Relaxed structures from a DFT study of a free-standing (110) film of 8 cation layers cut from monoclinic (P21/c) HfO2; with 3 HCl taken up on each face per 38 Å² cell

They can include metastable forms, forms that only their symmetry keeps from distorting, and reference structures, such as a clean host or a free molecule. Many lattices were held, and may come from another functional. Learned potentials proposed many of the starting structures, and made any amorphous part.

A film (6 Cl, 6 H, 16 Hf and 32 O atoms), relaxed in r2SCAN+rVV10:
60
Lattice="5.2489 0 0 -0.8223 7.2154 0 0 0 33" pbc="T T F"
Cl 2.173 2.026 7
H 1.073 2.687 7.216
Cl 4.715 0.095 8.019
Cl -0.334 4.184 7.959
H 2.754 2.089 9.038
H 1.505 6.305 9.215
O 3.168 2.187 9.931
O 1.773 6.628 10.085
O 0.487 1.995 10.25
Hf 4.671 3.74 10.301
Hf 4.536 0.349 10.37
O 4.489 5.74 10.771
O 1.162 4.113 11.339
Hf 1.927 2.209 11.736
Hf 1.028 6.045 11.969
O 3.28 0.507 12.15
O 3.71 3.343 12.068
O 0.657 0.537 12.226
O -0.293 5.47 13.627
O 2.326 5.576 13.569
O 1.826 2.733 13.715
Hf 4.552 0.049 13.833
Hf 3.64 3.839 14.038
O 4.46 2.005 14.412
O 1.079 0.322 14.997
Hf 1.096 5.708 15.362
Hf 1.015 2.288 15.546
O 2.89 6.833 15.666
O 2.42 3.994 15.822
O -0.206 4.062 15.759
O 2.317 1.829 17.177
O 4.943 1.761 17.24
O 1.026 6.205 17.333
Hf 3.722 3.535 17.453
Hf 3.642 0.116 17.637
O 3.659 5.501 18.003
O 0.278 3.818 18.586
Hf 1.098 1.984 18.961
Hf 0.186 5.774 19.166
O 2.912 3.09 19.284
O 2.412 0.247 19.43
O 5.031 0.353 19.372
O 1.458 5.316 20.849
O 4.081 5.286 20.773
O 1.028 2.48 20.931
Hf 2.888 6.993 21.03
Hf 2.811 3.614 21.263
O 3.577 1.709 21.66
O 0.249 0.082 22.229
Hf 0.202 5.473 22.629
Hf 0.067 2.083 22.698
O 4.251 3.827 22.749
O 2.142 6.411 22.914
O 1.571 3.634 23.069
H 2.411 6.735 23.784
H 1.984 3.732 23.962
Cl -0.176 1.634 25.039
Cl 0.022 5.722 24.981
H 3.664 3.127 25.782
Cl 2.562 3.786 26

A film (6 Cl, 6 H, 16 Hf and 32 O atoms), relaxed in r2SCAN+rVV10:
60
Lattice="5.2489 0 0 -0.8223 7.2154 0 0 0 32.9" pbc="T T F"
Cl 2.175 2.022 6.976
H 1.075 2.684 7.192
Cl -0.333 4.184 7.936
Cl 4.716 0.094 7.995
H 2.755 2.089 9.014
H 1.505 6.305 9.191
O 3.168 2.187 9.907
O 1.773 6.629 10.061
O 0.487 1.995 10.226
Hf 4.537 0.349 10.347
Hf 4.672 3.74 10.277
O 4.489 5.74 10.747
O 1.162 4.113 11.315
Hf 1.928 2.209 11.712
Hf 1.029 6.044 11.945
O 3.711 3.342 12.044
O 3.281 0.506 12.126
O 0.658 0.537 12.202
O 2.328 5.576 13.545
O -0.292 5.47 13.603
O 1.826 2.734 13.691
Hf 4.553 0.049 13.809
Hf 3.641 3.839 14.015
O 4.461 2.004 14.389
O 1.081 0.322 14.971
Hf 1.097 5.707 15.336
Hf 1.016 2.288 15.522
O 2.892 6.832 15.642
O -0.205 4.062 15.735
O 2.421 3.994 15.798
O 2.319 1.829 17.151
O 4.945 1.761 17.215
O 1.027 6.207 17.307
Hf 3.724 3.535 17.428
Hf 3.644 0.117 17.613
O 3.659 5.501 17.98
O 0.281 3.82 18.561
Hf 1.1 1.984 18.937
Hf 0.188 5.775 19.138
O 5.032 0.353 19.348
O 2.917 3.086 19.258
O 2.413 0.249 19.404
O 1.463 5.318 20.822
O 4.086 5.283 20.752
O 1.033 2.478 20.906
Hf 2.888 6.998 21.01
Hf 2.818 3.605 21.239
O 3.575 1.706 21.651
O 0.243 0.076 22.201
Hf 0.199 5.466 22.579
Hf 0.082 2.083 22.685
O 4.253 3.825 22.73
O 2.119 6.43 22.895
O 1.575 3.66 23.028
H 2.371 6.784 23.757
H 1.992 3.725 23.924
Cl 0.068 1.663 25.006
Cl -0.01 5.701 24.965
H 3.761 4.341 25.649
Cl 2.664 3.685 25.924

A film (6 Cl, 6 H, 16 Hf and 32 O atoms), relaxed in r2SCAN+rVV10:
60
Lattice="5.2489 0 0 -0.8223 7.2154 0 0 0 33.1" pbc="T T F"
Cl 2.176 2.019 6.995
H 1.076 2.68 7.211
Cl 4.718 0.091 8.017
Cl -0.33 4.18 7.957
H 2.756 2.086 9.036
H 1.507 6.3 9.214
O 3.169 2.184 9.929
O 1.776 6.624 10.084
O 0.489 1.992 10.249
Hf 4.673 3.736 10.299
Hf 4.538 0.346 10.369
O 4.491 5.737 10.769
O 1.163 4.11 11.338
Hf 1.929 2.206 11.735
Hf 1.03 6.042 11.968
O 3.282 0.504 12.148
O 3.712 3.34 12.067
O 0.659 0.534 12.225
O -0.291 5.468 13.626
O 2.329 5.574 13.568
O 1.828 2.73 13.715
Hf 4.554 0.047 13.832
Hf 3.642 3.837 14.037
O 4.462 2.003 14.411
O 1.081 0.32 14.997
Hf 1.098 5.706 15.361
Hf 1.017 2.286 15.547
O 2.891 6.833 15.665
O 2.422 3.992 15.821
O -0.204 4.06 15.759
O 2.319 1.829 17.178
O 4.945 1.762 17.239
O 1.029 6.203 17.333
Hf 3.725 3.534 17.452
Hf 3.643 0.116 17.637
O 3.662 5.502 18
O 0.278 3.819 18.589
Hf 1.099 1.985 18.966
Hf 0.186 5.775 19.164
O 2.914 3.091 19.283
O 2.413 0.245 19.431
O 5.032 0.354 19.371
O 4.082 5.29 20.771
O 1.033 2.478 20.935
O 1.459 5.316 20.856
Hf 2.889 6.996 21.032
Hf 2.814 3.609 21.261
O 3.583 1.711 21.66
O 0.25 0.08 22.232
Hf 0.205 5.476 22.619
Hf 0.063 2.083 22.718
O 4.259 3.836 22.741
O 2.135 6.426 22.92
O 1.58 3.633 23.078
H 2.399 6.791 23.775
H 2.034 3.698 23.95
Cl 4.978 1.638 25.02
Cl -0.011 5.737 24.996
Cl 2.528 3.68 26.058
H 1.441 4.386 26.105

A film (6 Cl, 6 H, 16 Hf and 32 O atoms), relaxed in r2SCAN+rVV10:
60
Lattice="5.2489 0 0 -0.8223 7.2154 0 0 0 32.4" pbc="T T F"
H 2.847 1.647 7.004
H 1.378 1.563 7.539
O 2.198 2.101 7.558
Cl 4.927 0.312 7.729
Cl 4.615 4.156 7.776
H 2.742 2.115 8.816
Cl 1.667 6.435 9.376
O 3.22 2.154 9.79
O 0.542 2.038 10.043
Hf 4.653 3.757 10.099
Hf 4.616 0.407 10.163
O 4.433 5.749 10.641
O 1.14 4.112 11.209
Hf 1.964 2.23 11.538
Hf 1.007 6.024 11.817
O 3.286 0.453 11.898
O 3.718 3.365 11.901
O 0.668 0.56 12.022
O -0.29 5.489 13.448
O 2.322 5.579 13.402
O 1.862 2.711 13.546
Hf 4.55 0.056 13.633
Hf 3.643 3.841 13.862
O 4.477 2.007 14.216
O 1.073 0.322 14.815
Hf 1.1 5.717 15.193
Hf 1.026 2.292 15.36
O 2.891 6.852 15.475
O 2.426 4.006 15.65
O -0.197 4.065 15.573
O 2.33 1.835 16.988
O 4.953 1.777 17.064
O 1.043 6.205 17.165
Hf 3.731 3.551 17.277
Hf 3.655 0.124 17.447
O 3.683 5.52 17.823
O 0.28 3.835 18.422
Hf 1.112 2 18.772
Hf 0.205 5.785 19.01
O 2.896 3.129 19.091
O 2.431 0.263 19.237
O 5.045 0.355 19.189
O 4.085 5.283 20.614
O 1.036 2.483 20.735
O 1.472 5.386 20.743
Hf 2.924 7.028 20.821
Hf 2.792 3.617 21.097
O 3.612 1.728 21.428
O 0.324 0.095 21.993
Hf 0.103 2.083 22.522
Hf 0.137 5.438 22.496
O 4.22 3.798 22.582
O 1.54 3.679 22.861
Cl 2.271 6.618 23.264
H 2.008 3.698 23.826
Cl 0.125 1.694 24.869
Cl -0.196 5.557 24.882
O 2.599 3.699 25.103
H 3.43 4.219 25.091
H 2.846 2.813 25.396

A film (6 Cl, 6 H, 16 Hf and 32 O atoms), relaxed in r2SCAN+rVV10:
60
Lattice="5.2489 0 0 -0.8223 7.2154 0 0 0 33" pbc="T T F"
H 3.237 2.612 6.988
Cl 2.095 2.035 7.158
Cl 4.732 4.146 8.148
Cl 4.799 0.127 8.212
H 2.708 2.063 9.262
H 1.525 6.283 9.399
O 3.157 2.159 10.132
O 1.796 6.607 10.268
O 0.482 1.993 10.452
Hf 4.66 3.731 10.492
Hf 4.546 0.341 10.565
O 4.503 5.734 10.961
O 1.165 4.106 11.523
Hf 1.924 2.203 11.935
Hf 1.036 6.033 12.157
O 3.283 0.496 12.342
O 3.707 3.337 12.26
O 0.662 0.526 12.418
O -0.287 5.461 13.819
O 2.331 5.565 13.762
O 1.829 2.726 13.913
Hf 4.556 0.039 14.024
Hf 3.645 3.832 14.234
O 4.465 1.996 14.602
O 1.079 0.312 15.195
Hf 1.099 5.698 15.556
Hf 1.019 2.28 15.741
O 2.892 6.824 15.855
O 2.426 3.99 16.017
O -0.2 4.053 15.953
O 2.326 1.821 17.363
O 4.949 1.759 17.439
O 1.036 6.187 17.534
Hf 3.726 3.534 17.652
Hf 3.649 0.107 17.822
O 3.674 5.501 18.203
O 0.275 3.818 18.794
Hf 1.107 1.984 19.151
Hf 0.201 5.769 19.377
O 2.892 3.111 19.466
O 2.427 0.246 19.61
O 5.04 0.337 19.563
O 4.083 5.264 20.99
O 1.032 2.462 21.111
O 1.466 5.371 21.112
Hf 2.922 7.015 21.195
Hf 2.789 3.594 21.474
O 3.61 1.712 21.804
O 0.319 0.076 22.37
Hf 0.135 5.417 22.847
Hf 0.098 2.067 22.914
O 4.21 3.786 22.969
O 1.532 3.67 23.222
Cl 2.264 6.601 23.635
H 2.009 3.709 24.195
Cl 0.137 1.671 25.236
Cl -0.175 5.516 25.28
O 2.554 3.723 25.459
H 3.373 4.261 25.478
H 1.904 4.176 26.012

A film (6 Cl, 6 H, 16 Hf and 32 O atoms), relaxed in r2SCAN+rVV10:
60
Lattice="5.2489 0 0 -0.8223 7.2154 0 0 0 31.6" pbc="T T F"
H 1.89 3.019 6.995
H 1.323 1.605 7.291
O 2.149 2.134 7.28
Cl 4.948 0.269 7.503
Cl 4.629 4.131 7.514
H 2.741 2.133 8.558
Cl 1.658 6.425 9.12
O 3.208 2.151 9.523
O 0.529 2.032 9.803
Hf 4.613 0.392 9.888
Hf 4.647 3.747 9.862
O 4.426 5.735 10.391
O 1.137 4.102 10.957
Hf 1.957 2.213 11.289
O 3.277 0.445 11.641
O 3.713 3.347 11.649
Hf 1.004 6.017 11.562
O 0.664 0.547 11.77
O 2.319 5.568 13.146
O -0.295 5.476 13.195
O 1.852 2.702 13.295
Hf 4.545 0.047 13.373
Hf 3.636 3.829 13.611
O 4.468 1.996 13.965
O 1.067 0.313 14.56
Hf 1.093 5.707 14.934
Hf 1.017 2.279 15.115
O 2.883 6.844 15.217
O -0.206 4.055 15.322
O 2.419 3.995 15.396
O 2.316 1.832 16.749
O 4.943 1.769 16.812
O 1.033 6.201 16.901
Hf 3.724 3.538 17.019
Hf 3.644 0.12 17.186
O 3.67 5.507 17.565
O 0.286 3.825 18.159
Hf 1.099 1.997 18.557
Hf 0.201 5.774 18.744
O 5.036 0.353 18.927
O 2.915 3.086 18.854
O 2.421 0.252 18.983
O 4.085 5.278 20.32
O 1.019 2.489 20.53
O 1.473 5.352 20.465
Hf 2.929 7.024 20.548
Hf 2.828 3.576 20.832
O 3.599 1.681 21.247
O 0.351 0.09 21.698
Hf 0.153 5.446 22.182
O 4.304 3.8 22.251
Hf 0.125 2.028 22.392
O 1.584 3.645 22.655
Cl 2.432 6.367 22.949
H 2.093 3.745 23.475
O 1.46 1.297 23.892
H 2.408 1.544 24.12
H 1.221 0.481 24.383
Cl 4.107 2.05 24.59
Cl -0.123 5.641 24.605
